Relaxed structures from a DFT study of the reaction Si* + ZrCl4(g) → [1 Zr in Si's place]* + SiCl4(g) at a top Si atom (originally bonded to 4 O) on amorphous SiO2 with 1.4 free OH per nm²

They can include metastable forms and reference structures, such as a clean host or a free molecule. Learned potentials proposed many of the starting structures, and made any amorphous part.

A slab (H8O58Si28Zr), relaxed in r2SCAN+rVV10 with the first 34 atoms held:
95
Lattice="12.0481 0 0 -0.1842 12.0409 0 0 0 30" pbc="T T F"
H 6.495 8.504 6
H 1.397 2.37 6.221
H 5.891 4.253 6.189
H 11.44 11.547 6.235
O 0.269 11.591 6.618
O 0.771 2.226 6.933
O 8.161 3.645 7.092
H 10.633 4.226 7.212
Si 6.606 3.958 7.436
Si 6.571 8.685 7.449
Si 0.771 0.764 7.654
O 7.192 10.182 7.744
H 2.94 4.14 7.884
Si 9.444 3.98 8.027
O 5.941 2.668 8.148
O 7.549 7.546 8.092
O 5.076 8.57 8.086
O 2.237 0.405 8.21
O 6.488 5.182 8.481
O 9.145 0.083 8.704
O 11.695 0.874 8.784
O 9.067 5.368 8.81
O 3.884 10.753 8.875
O 9.703 2.679 8.951
Si 7.654 6.183 8.968
Si 7.948 10.878 9.001
Si 3.326 0.06 9.346
Si 10.2 1.178 9.301
Si 4.285 9.267 9.312
O 8.806 9.659 9.647
O 2.968 8.441 9.835
O 6.863 11.426 10.101
O 5.329 9.28 10.562
O 2.308 11.819 10.685
Si 3.058 4.284 9.363
O 3.129 5.878 9.526
O 4.477 1.135 9.639
Si 5.376 2.457 9.63
O 4.426 3.69 10.029
O 1.828 3.628 10.205
O 7.337 6.412 10.539
O 6.702 2.361 10.555
Si 2.862 7.033 10.597
O 10.386 1.071 10.879
O 1.399 6.792 11.242
Si 9.113 9.468 11.261
O 9.128 3.203 11.61
O 10.557 10.062 11.642
O 11.799 3.198 11.738
Si 1.367 3.339 11.744
O 4.086 7.112 11.67
Si 7.052 11.554 11.703
Si 7.707 2.469 11.788
O 8.971 7.944 11.789
Si 10.481 2.306 11.934
Si 5.008 8.429 11.949
Si 7.664 6.992 12.011
Si 1.987 0.29 12.149
O 7.969 10.296 12.075
O 8.148 0.866 12.174
O 2.03 1.93 12.236
O 0.276 11.869 12.436
O 6.417 7.908 12.541
O 5.737 11.835 12.597
O 1.744 4.645 12.669
Si 1.132 6.184 12.732
Si 11.266 10.743 12.95
O 6.919 3.039 13.036
O 4.226 9.384 12.97
O 7.878 5.848 13.129
O 11.656 6.072 13.269
O 2.782 11.656 13.251
O 10.352 1.633 13.363
O 0.113 9.573 13.633
O 1.81 7.338 13.682
Si 9.14 0.575 13.936
O 10.046 11.332 13.892
Si 3.544 10.431 14
Si 5.986 12.038 14.256
O 7.575 11.653 14.382
Si 1.149 8.631 14.481
Si 7.188 2.662 14.605
O 6.006 1.528 14.846
Si 7.764 5.643 14.769
O 8.57 1.861 14.866
H 6.448 7.437 14.879
O 2.436 9.588 14.866
O 4.791 11.095 14.856
Zr 11.201 6.259 15.184
O 7.286 4.139 15.256
O 9.249 5.983 15.328
O 6.631 6.631 15.366
O 0.204 7.935 15.603
O 0.051 4.826 16.071
H 0.122 3.901 16.303

A slab (H8O58Si28Zr), relaxed in r2SCAN+rVV10 with the first 34 atoms held:
95
Lattice="12.0481 0 0 -0.1842 12.0409 0 0 0 30" pbc="T T F"
H 6.495 8.504 6
H 1.397 2.37 6.221
H 5.891 4.253 6.189
H 11.44 11.547 6.235
O 0.269 11.591 6.618
O 0.771 2.226 6.933
O 8.161 3.645 7.092
H 10.633 4.226 7.212
Si 6.606 3.958 7.436
Si 6.571 8.685 7.449
Si 0.771 0.764 7.654
O 7.192 10.182 7.744
H 2.94 4.14 7.884
Si 9.444 3.98 8.027
O 5.941 2.668 8.148
O 7.549 7.546 8.092
O 5.076 8.57 8.086
O 2.237 0.405 8.21
O 6.488 5.182 8.481
O 9.145 0.083 8.704
O 11.695 0.874 8.784
O 9.067 5.368 8.81
O 3.884 10.753 8.875
O 9.703 2.679 8.951
Si 7.654 6.183 8.968
Si 7.948 10.878 9.001
Si 3.326 0.06 9.346
Si 10.2 1.178 9.301
Si 4.285 9.267 9.312
O 8.806 9.659 9.647
O 2.968 8.441 9.835
O 6.863 11.426 10.101
O 5.329 9.28 10.562
O 2.308 11.819 10.685
Si 3.06 4.284 9.363
O 3.129 5.877 9.527
O 4.476 1.135 9.64
Si 5.376 2.455 9.628
O 4.427 3.689 10.03
O 1.829 3.627 10.204
O 6.707 2.356 10.547
O 7.35 6.4 10.545
Si 2.862 7.034 10.596
O 10.388 1.074 10.88
O 1.395 6.794 11.238
Si 9.112 9.462 11.262
O 9.127 3.204 11.612
O 10.557 10.057 11.642
O 11.799 3.202 11.739
Si 1.367 3.339 11.742
O 4.079 7.113 11.675
Si 7.054 11.551 11.702
Si 7.708 2.467 11.782
O 8.971 7.939 11.795
Si 10.482 2.309 11.934
Si 5.007 8.43 11.949
Si 7.658 6.992 12.021
Si 1.985 0.29 12.149
O 7.972 10.296 12.076
O 8.149 0.866 12.172
O 2.028 1.93 12.236
O 0.275 11.867 12.433
O 6.412 7.907 12.521
O 5.74 11.832 12.598
O 1.748 4.646 12.667
Si 1.132 6.185 12.726
Si 11.263 10.742 12.947
O 6.906 3.036 13.022
O 4.214 9.389 12.959
O 7.862 5.849 13.15
O 11.658 6.072 13.263
O 2.778 11.659 13.255
O 10.355 1.636 13.364
O 0.113 9.574 13.633
O 1.811 7.334 13.684
Si 9.14 0.579 13.932
O 10.046 11.336 13.888
Si 3.545 10.433 13.997
Si 5.987 12.033 14.255
O 7.578 11.662 14.385
Si 1.151 8.634 14.479
Si 7.176 2.66 14.589
O 5.999 1.526 14.841
Si 7.787 5.644 14.788
O 8.565 1.875 14.854
O 2.44 9.587 14.866
O 4.789 11.095 14.855
O 7.245 4.143 15.24
Zr 11.222 6.256 15.182
O 9.28 5.947 15.332
H 5.855 6.569 15.457
O 6.799 6.732 15.465
O 0.214 7.937 15.607
O 0.096 4.826 16.06
H 0.099 3.894 16.279
